Relaxed structures: Sr3SiO

In Sr3SiO, one Si atom in 8 was replaced by Ge, Sn or Sb. All runs used one cell of 40 atoms, in which the atoms and the lattice relaxed.

Sr3SiO (Imma), relaxed in PBEsol (our DFT code):
{"group": "Imma", "cell": {"a": 7.038, "b": 9.975, "c": 7.077}, "sites": [["O", "4a", 0, 0, 0], ["Si", "4e", 0, 0.25, 0.506], ["Sr", "4e", 0, 0.25, 0.0646], ["Sr", "8g", 0.25, 0.0336, 0.75]]}

Sr3SiO (Imma), relaxed in SG4 (VASP):
{"group": "Imma", "cell": {"a": 7.059, "b": 10.004, "c": 7.099}, "sites": [["O", "4a", 0, 0, 0], ["Si", "4e", 0, 0.25, 0.506], ["Sr", "4e", 0, 0.25, 0.0646], ["Sr", "8g", 0.25, 0.0336, 0.75]]}

Sr3SiO (Imma), relaxed in r2SCAN+D3(BJ)-ATM (our DFT code):
{"group": "Imma", "cell": {"a": 7.076, "b": 10.032, "c": 7.12}, "sites": [["O", "4a", 0, 0, 0], ["Si", "4e", 0, 0.25, 0.5049], ["Sr", "4e", 0, 0.25, 0.0623], ["Sr", "8g", 0.25, 0.0323, 0.75]]}

Ge substituting for Si in Sr3SiO (Imma), 1 in 8, relaxed in r2SCAN (our DFT code):
{"group": "Fmm2", "cell": {"a": 14.218, "b": 20.163, "c": 14.3}, "sites": [["Ge", "4a", 0, 0, 0.1277], ["O", "8c", 0, 0.125, 0.875], ["O", "8c", 0, 0.125, 0.375], ["O", "16e", 0.2499, 0.125, 0.625], ["Si", "4a", 0, 0, 0.6276], ["Si", "8b", 0.25, 0.25, 0.3776], ["Si", "8c", 0, 0.25, 0.6224], ["Si", "8d", 0.25, 0, 0.8724], ["Sr", "4a", 0, 0, 0.4066], ["Sr", "4a", 0, 0, 0.9066], ["Sr", "8b", 0.25, 0.25, 0.1565], ["Sr", "8c", 0, 0.25, 0.8435], ["Sr", "8d", 0.2497, 0, 0.5935], ["Sr", "16e", 0.125, 0.1414, 0.5], ["Sr", "16e", 0.125, 0.1086, 0.75], ["Sr", "16e", 0.1251, 0.1087, 0.2501], ["Sr", "16e", 0.1251, 0.1415, 0.9999]]}

Ge substituting for Si in Sr3SiO (Imma), 1 in 8, relaxed in PBEsol (our DFT code):
{"group": "Fmm2", "cell": {"a": 14.08, "b": 19.956, "c": 14.159}, "sites": [["Ge", "4a", 0, 0, 0.128], ["O", "8c", 0, 0.125, 0.875], ["O", "8c", 0, 0.125, 0.375], ["O", "16e", 0.2499, 0.125, 0.625], ["Si", "4a", 0, 0, 0.628], ["Si", "8b", 0.25, 0.25, 0.3779], ["Si", "8c", 0, 0.25, 0.622], ["Si", "8d", 0.2499, 0, 0.872], ["Sr", "4a", 0, 0, 0.4075], ["Sr", "4a", 0, 0, 0.9072], ["Sr", "8b", 0.25, 0.25, 0.1573], ["Sr", "8c", 0, 0.25, 0.8426], ["Sr", "8d", 0.2496, 0, 0.5926], ["Sr", "16e", 0.1249, 0.1419, 0.5001], ["Sr", "16e", 0.1249, 0.1082, 0.75], ["Sr", "16e", 0.1251, 0.1419, 0.9999], ["Sr", "16e", 0.1252, 0.1083, 0.2502]]}

Ge substituting for Si in Sr3SiO (Imma), 1 in 8, relaxed in r2SCAN+D3(BJ)-ATM (our DFT code):
{"group": "Fmm2", "cell": {"a": 14.155, "b": 20.068, "c": 14.243}, "sites": [["Ge", "4a", 0, 0, 0.1276], ["O", "8c", 0, 0.125, 0.875], ["O", "8c", 0, 0.125, 0.375], ["O", "16e", 0.2499, 0.125, 0.625], ["Si", "4a", 0, 0, 0.6275], ["Si", "8b", 0.25, 0.25, 0.3774], ["Si", "8c", 0, 0.25, 0.6226], ["Si", "8d", 0.2499, 0, 0.8725], ["Sr", "4a", 0, 0, 0.4063], ["Sr", "4a", 0, 0, 0.9063], ["Sr", "8b", 0.25, 0.25, 0.1562], ["Sr", "8c", 0, 0.25, 0.8438], ["Sr", "8d", 0.2497, 0, 0.5938], ["Sr", "16e", 0.125, 0.1412, 0.5], ["Sr", "16e", 0.125, 0.1088, 0.75], ["Sr", "16e", 0.1251, 0.1089, 0.2501], ["Sr", "16e", 0.1251, 0.1413, 0.9999]]}

Ge substituting for Si in Sr3SiO (Imma), 1 in 8, relaxed in HSE06 (our DFT code):
{"group": "Fmm2", "cell": {"a": 14.208, "b": 20.145, "c": 14.283}, "sites": [["Ge", "4a", 0, 0, 0.1272], ["O", "8c", 0, 0.125, 0.8749], ["O", "8c", 0, 0.1251, 0.3751], ["O", "16e", 0.2499, 0.1251, 0.625], ["Si", "4a", 0, 0, 0.6273], ["Si", "8b", 0.25, 0.25, 0.3771], ["Si", "8c", 0, 0.25, 0.6228], ["Si", "8d", 0.2499, 0, 0.8727], ["Sr", "4a", 0, 0, 0.4054], ["Sr", "4a", 0, 0, 0.9049], ["Sr", "8b", 0.25, 0.25, 0.1553], ["Sr", "8c", 0, 0.25, 0.8446], ["Sr", "8d", 0.2496, 0, 0.5947], ["Sr", "16e", 0.1249, 0.1409, 0.5001], ["Sr", "16e", 0.125, 0.1093, 0.7499], ["Sr", "16e", 0.1251, 0.1408, 0.9999], ["Sr", "16e", 0.1252, 0.1094, 0.2503]]}

Sn substituting for Si in Sr3SiO (Imma), 1 in 8, relaxed in r2SCAN (our DFT code):
{"group": "Fmm2", "cell": {"a": 14.259, "b": 20.205, "c": 14.339}, "sites": [["O", "8c", 0, 0.1254, 0.8737], ["O", "8c", 0, 0.1257, 0.3761], ["O", "16e", 0.2493, 0.1255, 0.6251], ["Si", "4a", 0, 0, 0.6278], ["Si", "8b", 0.25, 0.25, 0.3767], ["Si", "8c", 0, 0.25, 0.6228], ["Si", "8d", 0.2492, 0, 0.8722], ["Sn", "4a", 0, 0, 0.1257], ["Sr", "4a", 0, 0, 0.4049], ["Sr", "4a", 0, 0, 0.8969], ["Sr", "8b", 0.25, 0.25, 0.1545], ["Sr", "8c", 0, 0.2495, 0.8447], ["Sr", "8d", 0.2475, 0, 0.5948], ["Sr", "16e", 0.1244, 0.1416, 0.5008], ["Sr", "16e", 0.1249, 0.11, 0.7493], ["Sr", "16e", 0.125, 0.1399, 0], ["Sr", "16e", 0.1277, 0.1115, 0.2532]]}

Sn substituting for Si in Sr3SiO (Imma), 1 in 8, relaxed in PBEsol (our DFT code):
{"group": "Fmm2", "cell": {"a": 14.115, "b": 19.998, "c": 14.191}, "sites": [["O", "8c", 0, 0.1254, 0.8738], ["O", "8c", 0, 0.1256, 0.3761], ["O", "16e", 0.2493, 0.1255, 0.6251], ["Si", "4a", 0, 0, 0.6277], ["Si", "8b", 0.25, 0.25, 0.3764], ["Si", "8c", 0, 0.2499, 0.122], ["Si", "8d", 0.2492, 0, 0.8713], ["Sn", "4a", 0, 0, 0.1254], ["Sr", "4a", 0, 0, 0.4055], ["Sr", "4a", 0, 0, 0.8974], ["Sr", "8b", 0.25, 0.25, 0.1551], ["Sr", "8c", 0, 0.2495, 0.8439], ["Sr", "8d", 0.2475, 0, 0.594], ["Sr", "16e", 0.1243, 0.142, 0.5011], ["Sr", "16e", 0.1249, 0.1403, 0.0003], ["Sr", "16e", 0.1251, 0.1097, 0.7496], ["Sr", "16e", 0.1279, 0.1111, 0.2536]]}

Sn substituting for Si in Sr3SiO (Imma), 1 in 8, relaxed in SG4 (VASP):
{"group": "Fmm2", "cell": {"a": 14.157, "b": 20.058, "c": 14.234}, "sites": [["O", "8c", 0, 0.1254, 0.8738], ["O", "8c", 0, 0.1256, 0.3761], ["O", "16e", 0.2493, 0.1254, 0.6251], ["Si", "4a", 0, 0, 0.6276], ["Si", "8b", 0.25, 0.25, 0.3763], ["Si", "8c", 0, 0.2499, 0.122], ["Si", "8d", 0.2491, 0, 0.8712], ["Sn", "4a", 0, 0, 0.1253], ["Sr", "4a", 0, 0, 0.4055], ["Sr", "4a", 0, 0, 0.8972], ["Sr", "8b", 0.25, 0.25, 0.155], ["Sr", "8c", 0, 0.2495, 0.844], ["Sr", "8d", 0.2474, 0, 0.5941], ["Sr", "16e", 0.1242, 0.142, 0.5012], ["Sr", "16e", 0.1249, 0.1402, 0.0003], ["Sr", "16e", 0.1251, 0.1098, 0.7496], ["Sr", "16e", 0.128, 0.1112, 0.2537]]}

Sn substituting for Si in Sr3SiO (Imma), 1 in 8, relaxed in r2SCAN+D3(BJ)-ATM (our DFT code):
{"group": "Fmm2", "cell": {"a": 14.197, "b": 20.111, "c": 14.281}, "sites": [["O", "8c", 0, 0.1254, 0.8738], ["O", "8c", 0, 0.1256, 0.376], ["O", "16e", 0.2493, 0.1255, 0.6251], ["Si", "4a", 0, 0, 0.6276], ["Si", "8b", 0.25, 0.25, 0.3765], ["Si", "8c", 0, 0.25, 0.6229], ["Si", "8d", 0.2492, 0, 0.8723], ["Sn", "4a", 0, 0, 0.1256], ["Sr", "4a", 0, 0, 0.4045], ["Sr", "4a", 0, 0, 0.8967], ["Sr", "8b", 0.25, 0.25, 0.1542], ["Sr", "8c", 0, 0.2495, 0.845], ["Sr", "8d", 0.2475, 0, 0.5951], ["Sr", "16e", 0.1244, 0.1414, 0.5008], ["Sr", "16e", 0.1249, 0.1102, 0.7494], ["Sr", "16e", 0.1251, 0.1398, 0], ["Sr", "16e", 0.1277, 0.1117, 0.2532]]}

Sn substituting for Si in Sr3SiO (Imma), 1 in 8, relaxed in HSE06 (our DFT code):
{"group": "Fmm2", "cell": {"a": 14.249, "b": 20.186, "c": 14.32}, "sites": [["O", "8c", 0, 0.1254, 0.8737], ["O", "8c", 0, 0.1257, 0.3761], ["O", "16e", 0.2492, 0.1255, 0.6251], ["Si", "4a", 0, 0, 0.6275], ["Si", "8b", 0.25, 0.25, 0.3764], ["Si", "8c", 0, 0.25, 0.6233], ["Si", "8d", 0.2493, 0, 0.8727], ["Sn", "4a", 0, 0, 0.1255], ["Sr", "4a", 0, 0, 0.4036], ["Sr", "4a", 0, 0, 0.8957], ["Sr", "8b", 0.25, 0.25, 0.1532], ["Sr", "8c", 0, 0.2495, 0.8461], ["Sr", "8d", 0.2474, 0, 0.5962], ["Sr", "16e", 0.1244, 0.1409, 0.5008], ["Sr", "16e", 0.1248, 0.1108, 0.7493], ["Sr", "16e", 0.1252, 0.1392, 0.9999], ["Sr", "16e", 0.1276, 0.1122, 0.2531]]}

Sb substituting for Si in Sr3SiO (Imma), 1 in 8, spin-polarized, relaxed in r2SCAN (our DFT code):
{"group": "Fmm2", "cell": {"a": 14.25, "b": 20.142, "c": 14.326}, "sites": [["O", "8c", 0, 0.1249, 0.8745], ["O", "8c", 0, 0.1251, 0.3753], ["O", "16e", 0.2499, 0.125, 0.125], ["Sb", "4a", 0, 0, 0.1252], ["Si", "4a", 0, 0, 0.6282], ["Si", "8b", 0.25, 0.25, 0.3759], ["Si", "8c", 0, 0.2487, 0.1231], ["Si", "8d", 0.2494, 0, 0.873], ["Sr", "4a", 0, 0, 0.4056], ["Sr", "4a", 0, 0, 0.8931], ["Sr", "8b", 0.25, 0.25, 0.1528], ["Sr", "8c", 0, 0.2495, 0.846], ["Sr", "8d", 0.2451, 0, 0.5968], ["Sr", "16e", 0.1242, 0.1413, 0.5011], ["Sr", "16e", 0.1248, 0.1111, 0.7493], ["Sr", "16e", 0.1263, 0.1399, 0.9987], ["Sr", "16e", 0.1287, 0.1132, 0.2542]]}

Sb substituting for Si in Sr3SiO (Imma), 1 in 8, spin-polarized, relaxed in PBEsol (our DFT code):
{"group": "Fmm2", "cell": {"a": 14.108, "b": 19.934, "c": 14.185}, "sites": [["O", "8c", 0, 0.125, 0.8744], ["O", "8c", 0, 0.1251, 0.3754], ["O", "16e", 0.2499, 0.125, 0.125], ["Sb", "4a", 0, 0, 0.1252], ["Si", "4a", 0, 0, 0.6285], ["Si", "8b", 0.25, 0.25, 0.3762], ["Si", "8c", 0, 0.2486, 0.1228], ["Si", "8d", 0.2493, 0, 0.8727], ["Sr", "4a", 0, 0, 0.4066], ["Sr", "4a", 0, 0, 0.894], ["Sr", "8b", 0.25, 0.25, 0.1539], ["Sr", "8c", 0, 0.2495, 0.8449], ["Sr", "8d", 0.2452, 0, 0.5957], ["Sr", "16e", 0.1242, 0.1419, 0.5011], ["Sr", "16e", 0.1248, 0.1105, 0.7492], ["Sr", "16e", 0.1262, 0.1403, 0.9988], ["Sr", "16e", 0.1287, 0.1125, 0.2543]]}

Sb substituting for Si in Sr3SiO (Imma), 1 in 8, spin-polarized, relaxed in r2SCAN+D3(BJ)-ATM (our DFT code):
{"group": "Fmm2", "cell": {"a": 14.186, "b": 20.051, "c": 14.267}, "sites": [["O", "8c", 0, 0.125, 0.8745], ["O", "8c", 0, 0.1251, 0.3753], ["O", "16e", 0.2499, 0.125, 0.125], ["Sb", "4a", 0, 0, 0.1251], ["Si", "4a", 0, 0, 0.628], ["Si", "8b", 0.25, 0.25, 0.3758], ["Si", "8c", 0, 0.2487, 0.1232], ["Si", "8d", 0.2494, 0, 0.8731], ["Sr", "4a", 0, 0, 0.4052], ["Sr", "4a", 0, 0, 0.8929], ["Sr", "8b", 0.25, 0.25, 0.1525], ["Sr", "8c", 0, 0.2495, 0.8463], ["Sr", "8d", 0.2451, 0, 0.597], ["Sr", "16e", 0.1242, 0.1411, 0.5011], ["Sr", "16e", 0.1248, 0.1113, 0.7493], ["Sr", "16e", 0.1263, 0.1397, 0.9987], ["Sr", "16e", 0.1287, 0.1133, 0.2542]]}
